Relaxed structures from a DFT study of the aqueous cleavage of the Si-H bond of Si(SiH3)3-H (a cluster model of silicon) by HF; 3 further explicit waters

They can include metastable forms and fragments. Learned potentials proposed many of the starting structures.

The reactants' complex (1 F, 17 H, 3 O and 4 Si atoms, singlet), relaxed in B3LYP-D4 in a continuum of water:
25
pbc="F F F"
Si 0.617 -0.806 1.87
Si -1.681 -0.501 1.501
Si -2.438 -2.143 0.005
Si -2.269 1.618 0.679
H -2.381 -0.69 2.805
F 3.469 1.383 -0.172
O 0.444 0.232 -2.17
O 3.042 -0.686 -2.008
O 1.121 1.939 -0.23
H 1.342 -0.989 0.589
H 1.212 0.338 2.608
H 0.807 -2.036 2.687
H -3.901 -2.022 -0.238
H -1.735 -1.978 -1.297
H -2.155 -3.51 0.515
H -3.744 1.783 0.799
H -1.617 2.706 1.452
H -1.906 1.756 -0.754
H -0.194 -0.452 -1.917
H 0.758 1.349 -0.951
H 1.325 -0.218 -2.173
H 3.13 -1.548 -1.573
H 3.325 -0.036 -1.332
H 2.484 1.66 -0.179
H 0.946 2.849 -0.514

The products' complex (1 F, 17 H, 3 O and 4 Si atoms, singlet), relaxed in B3LYP-D4 in a continuum of water:
25
pbc="F F F"
Si 1.907 -0.665 -0.179
Si 0.681 1.333 0.038
Si -1.045 1.606 -1.539
Si 0.038 1.822 2.25
H 1.614 0.542 -3.394
F 1.791 2.527 -0.333
O -0.327 -2.242 2.839
O -1.682 -2.394 -1.349
O -1.148 -0.661 0.68
H 3.279 -0.348 -0.662
H 2.029 -1.36 1.129
H 1.274 -1.592 -1.15
H -1.186 0.4 -2.395
H -2.344 1.859 -0.863
H -0.747 2.768 -2.42
H -1.437 1.741 2.413
H 0.47 3.204 2.598
H 0.671 0.883 3.212
H -0.596 -1.679 2.078
H -1.348 -1.305 -0.047
H 2.014 1.163 -3.208
H -1.438 -1.931 -2.167
H -1.096 -3.168 -1.325
H 0.64 -2.186 2.846
H -2.013 -0.315 0.95
